Relaxed structures from a DFT study of the Σ3 (55-1)/(117)[1-10] asymmetric tilt grain boundary in fcc Cu

They can include metastable forms and reference structures, such as a clean host or a free molecule. Learned potentials proposed many of the starting structures, and made any amorphous part.

One form of the boundary (Cu55), relaxed in r2SCAN:
55
Lattice="2.5284 0 0 1.2642 9.0281 0.0075 0 -3.7713 27.819" pbc="T T T"
Cu 2.528 1.751 0.236
Cu 2.528 5.316 0.749
Cu 1.264 -0.162 1.27
Cu 1.264 3.327 1.733
Cu 1.264 6.937 2.26
Cu 2.528 1.41 2.774
Cu 2.528 4.907 3.193
Cu 1.264 -0.438 3.832
Cu 1.264 2.906 4.276
Cu 1.264 6.524 4.661
Cu 2.528 1.185 5.621
Cu 2.528 4.519 5.607
Cu 2.528 8.046 6.206
Cu 1.264 5.982 7.07
Cu 1.264 3.119 7.199
Cu 1.264 0.773 7.872
Cu 2.528 7.411 8.575
Cu 2.528 4.789 8.835
Cu 2.528 2.387 9.341
Cu 2.528 -0.035 9.95
Cu 1.264 6.396 10.432
Cu 1.264 3.961 10.887
Cu 1.264 1.53 11.407
Cu 1.264 -0.998 11.9
Cu 2.528 5.548 12.429
Cu 2.528 3.095 12.916
Cu 2.528 0.605 13.387
Cu 2.528 -1.874 13.911
Cu 1.264 4.674 14.436
Cu 1.264 2.185 14.906
Cu 1.264 -0.268 15.393
Cu 2.528 6.278 15.922
Cu 2.528 3.75 16.415
Cu 2.528 1.319 16.935
Cu 2.528 -1.116 17.391
Cu 1.264 5.315 17.872
Cu 1.264 2.893 18.481
Cu 1.264 0.491 18.987
Cu 1.264 -2.131 19.247
Cu 2.528 4.507 19.95
Cu 2.528 2.161 20.623
Cu 2.528 -0.702 20.752
Cu 1.264 -2.766 21.616
Cu 1.264 0.761 22.215
Cu 1.264 4.095 22.202
Cu 2.528 -1.245 23.161
Cu 2.528 2.374 23.547
Cu 2.528 5.718 23.99
Cu 1.264 0.373 24.629
Cu 1.264 3.87 25.048
Cu 2.528 -1.657 25.562
Cu 2.528 1.952 26.089
Cu 1.264 -3.586 26.544
Cu 1.264 -0.036 27.073
Cu 1.264 3.529 27.586

One form of the boundary (Cu53), relaxed in r2SCAN:
53
Lattice="2.5284 0 0 1.2642 9.0281 -0.0023 0 1.2188 26.8111" pbc="T T T"
Cu 1.896 4.514 0
Cu 1.896 8.077 0.526
Cu 0.632 2.526 0.978
Cu 3.16 6.14 1.507
Cu 1.896 0.616 2.023
Cu 1.896 4.107 2.441
Cu 1.896 7.793 3.079
Cu 0.632 2.111 3.525
Cu 3.16 5.726 3.906
Cu 1.896 0.387 4.866
Cu 1.896 3.723 4.855
Cu 1.896 7.248 5.45
Cu 3.16 5.187 6.317
Cu 0.632 2.321 6.444
Cu 1.896 9.005 7.114
Cu 1.896 6.617 7.821
Cu 1.896 3.99 8.078
Cu 1.896 1.588 8.585
Cu 3.16 8.201 9.194
Cu 3.16 5.599 9.673
Cu 0.632 3.161 10.13
Cu 0.632 0.733 10.659
Cu 1.896 7.239 11.139
Cu 1.896 4.749 11.666
Cu 1.896 2.297 12.167
Cu 3.16 8.84 12.645
Cu 3.16 6.359 13.139
Cu 0.632 3.881 13.673
Cu 0.632 1.4 14.167
Cu 1.896 7.943 14.645
Cu 1.896 5.491 15.146
Cu 1.896 3.001 15.672
Cu 3.16 9.507 16.153
Cu 3.16 7.079 16.681
Cu 0.632 4.641 17.138
Cu 0.632 2.039 17.617
Cu 1.896 8.652 18.226
Cu 1.896 6.25 18.733
Cu 1.896 3.623 18.99
Cu 1.896 1.235 19.698
Cu 3.16 7.919 20.368
Cu 0.632 5.053 20.495
Cu 1.896 2.992 21.361
Cu 1.896 9.853 21.946
Cu 1.896 6.517 21.956
Cu 0.632 4.514 22.905
Cu 3.16 8.129 23.287
Cu 1.896 2.447 23.733
Cu 1.896 6.133 24.371
Cu 1.896 9.624 24.788
Cu 0.632 4.1 25.305
Cu 3.16 7.714 25.833
Cu 1.896 2.163 26.286
